Relaxed structures: F-43m ScPtSb(100) on F-43m AlSb(100)

2 cells of ScPtSb(100) on 2 of AlSb(100), with [001] along [001]; the film is strained by −2.7% and −2.7% in the plane and +3.1% along its normal. The learned potential PET-MAD placed the film on the substrate, for up to three pairs of terminations. DFT then relaxed up to 6 Å on each side of the interface, with the rest of the substrate held and the rest of the film rigid, and the same atoms of each slab alone.

The interface (16 Al, 14 Pt, 30 Sb and 14 Sc atoms), relaxed in r2SCAN+rVV10:
74
Lattice="4.3594 4.3594 0 -4.3594 4.3594 0 0 0 60.48" pbc="T T F"
Sb -1.899 4.371 7.418
Sb 1.915 4.372 7.412
Al 0.007 0.039 8.151
Al -2.176 2.189 8.999
Al -2.163 6.553 8.998
Sb 0.01 2.143 10.59
Sb 0.01 6.577 10.596
Al 0 0 12.128
Al 0 4.359 12.128
Sb -2.18 4.359 13.67
Sb 2.18 4.359 13.67
Al -2.18 2.18 15.211
Al 2.18 2.18 15.211
Sb 0 2.18 16.752
Sb 0 6.539 16.752
Al 0 0 18.294
Al 0 4.359 18.294
Sb -2.18 4.359 19.835
Sb 2.18 4.359 19.835
Al -2.18 2.18 21.376
Al 2.18 2.18 21.376
Sb 0 2.18 22.917
Sb 0 6.539 22.917
Al 0 0 24.459
Al 0 4.359 24.459
Sb -2.18 4.356 25.93
Sb 2.182 4.356 26.061
Al -2.157 2.272 27.538
Al -2.158 6.439 27.537
Sb 0.004 2.106 29.093
Sb 0.004 6.598 29.092
Al 1.307 4.352 29.82
Pt 3.692 4.352 30.692
Sc -0.508 2.313 32.169
Sb -2.705 4.351 32.213
Sc -0.509 6.39 32.169
Sb 1.708 4.351 32.46
Pt 1.667 2.143 33.906
Pt 1.667 6.559 33.906
Sb -0.512 2.176 35.517
Sc -2.698 4.351 35.521
Sb -0.512 6.525 35.517
Sc 1.676 4.351 35.557
Pt -0.511 4.35 37.15
Pt 3.849 4.35 37.15
Sc -0.511 2.172 38.784
Sb -2.691 4.353 38.782
Sb 1.669 4.353 38.782
Sc -0.511 6.532 38.784
Pt 1.669 2.171 40.416
Pt 1.669 6.53 40.416
Sb -0.511 2.173 42.049
Sb -0.511 6.533 42.049
Sc -2.69 4.352 42.051
Sc 1.669 4.352 42.051
Pt -0.511 4.35 43.683
Pt 3.849 4.35 43.683
Sc -0.511 2.172 45.317
Sb -2.691 4.353 45.315
Sb 1.669 4.353 45.315
Sc -0.511 6.532 45.317
Pt 1.669 2.171 46.949
Pt 1.669 6.53 46.949
Sb -0.507 2.176 48.561
Sc -2.688 4.349 48.581
Sc 1.672 4.358 48.579
Sb -0.513 6.535 48.561
Pt -0.507 4.351 50.189
Pt 3.851 4.352 50.188
Sc -0.504 2.176 51.756
Sc -0.511 6.536 51.755
Sb -2.686 4.175 51.937
Sb 1.672 4.54 51.933
Pt 1.673 2.175 53.069

The strained slab of F-43m ScPtSb(100) alone (14 Pt, 14 Sb and 14 Sc atoms), relaxed in r2SCAN+rVV10:
42
Lattice="4.3594 4.3594 0 -4.3594 4.3594 0 0 0 35.84" pbc="T T F"
Pt 3.849 4.348 6.91
Sb -2.531 4.348 8.045
Sb 1.51 4.348 8.045
Sc -0.51 2.201 8.21
Sc -0.51 6.496 8.21
Pt 1.668 2.168 9.807
Pt 1.668 6.527 9.807
Sb -0.511 2.169 11.409
Sc -2.698 4.348 11.376
Sc 1.674 4.347 11.377
Sb -0.511 6.525 11.409
Pt -0.512 4.347 13.018
Pt 3.847 4.347 13.018
Sc -0.512 2.169 14.653
Sb -2.692 4.349 14.651
Sb 1.667 4.349 14.651
Sc -0.512 6.528 14.653
Pt 1.667 2.167 16.285
Pt 1.667 6.526 16.285
Sb -0.513 2.17 17.917
Sc -2.692 4.349 17.919
Sc 1.668 4.349 17.919
Sb -0.513 6.529 17.917
Pt -0.512 4.347 19.551
Pt 3.847 4.347 19.551
Sc -0.512 2.169 21.185
Sb -2.692 4.349 21.183
Sb 1.667 4.349 21.183
Sc -0.512 6.528 21.185
Pt 1.667 2.167 22.818
Pt 1.667 6.526 22.818
Sb -0.509 2.172 24.429
Sc -2.69 4.345 24.449
Sc 1.67 4.354 24.448
Sb -0.515 6.531 24.429
Pt -0.509 4.348 26.057
Pt 3.849 4.348 26.057
Sc -0.506 2.173 27.625
Sc -0.512 6.533 27.624
Sb -2.687 4.171 27.805
Sb 1.671 4.536 27.802
Pt 1.672 2.171 28.937

The interface (16 Al, 14 Pt, 30 Sb and 14 Sc atoms), relaxed in r2SCAN+rVV10:
74
Lattice="4.3594 4.3594 0 -4.3594 4.3594 0 0 0 60.48" pbc="T T F"
Sb 2.084 4.363 6.526
Al 2.192 2.814 8.54
Al 2.196 5.917 8.534
Sb 0.013 2.181 9.935
Sb 0.017 6.556 9.929
Al -4.339 4.366 11.492
Al -0.022 4.369 11.48
Sb -2.18 4.359 13.02
Sb 2.18 4.359 13.02
Al -2.18 2.18 14.561
Al 2.18 2.18 14.561
Sb 0 2.18 16.103
Sb 0 6.539 16.103
Al 0 0 17.644
Al 0 4.359 17.644
Sb -2.18 4.359 19.185
Sb 2.18 4.359 19.185
Al -2.18 2.18 20.727
Al 2.18 2.18 20.727
Sb 0 2.18 22.268
Sb 0 6.539 22.268
Al 0 0 23.809
Al 0 4.359 23.809
Sb -2.18 4.359 25.35
Sb 2.18 4.359 25.35
Al -2.179 2.194 26.891
Al -2.179 6.524 26.891
Sb 0.001 2.176 28.438
Sb 0.001 6.535 28.438
Al 0.481 4.356 29.969
Al 3.882 4.355 29.969
Sb -2.178 4.354 31.088
Pt 2.182 4.354 31.666
Sb 2.182 2.212 33.117
Sc -4.321 4.354 33.139
Sc -0.034 4.354 33.139
Sb 2.182 6.496 33.117
Pt 0.002 2.174 34.764
Pt 0.002 6.533 34.764
Sc -2.178 2.186 36.386
Sb 0.011 4.354 36.389
Sb 4.353 4.354 36.389
Sc -2.178 6.521 36.386
Pt -2.178 4.354 38.01
Pt 2.181 4.354 38.01
Sc 0.004 4.354 39.644
Sb -2.175 6.533 39.642
Sb 2.184 6.533 39.642
Sc 0.004 8.713 39.644
Pt 0.002 2.174 41.277
Pt 0.002 6.533 41.277
Sb 0.004 4.353 42.909
Sc -2.176 6.534 42.911
Sc 2.183 6.534 42.911
Sb 0.004 8.713 42.909
Pt -2.178 4.354 44.543
Pt 2.181 4.354 44.543
Sc 0.004 4.354 46.177
Sb -2.175 6.533 46.175
Sb 2.184 6.533 46.175
Sc 0.004 8.713 46.177
Pt 0.002 2.174 47.809
Pt 0.002 6.533 47.809
Sb -4.353 4.357 49.421
Sb 0.007 4.351 49.421
Sc -2.17 6.536 49.439
Sc 2.18 6.535 49.441
Pt -2.177 4.357 51.049
Pt 2.183 4.356 51.048
Sc -4.352 4.36 52.616
Sc 0.008 4.354 52.616
Sb -1.989 6.537 52.793
Sb 2.006 6.538 52.797
Pt 0.006 2.178 53.929
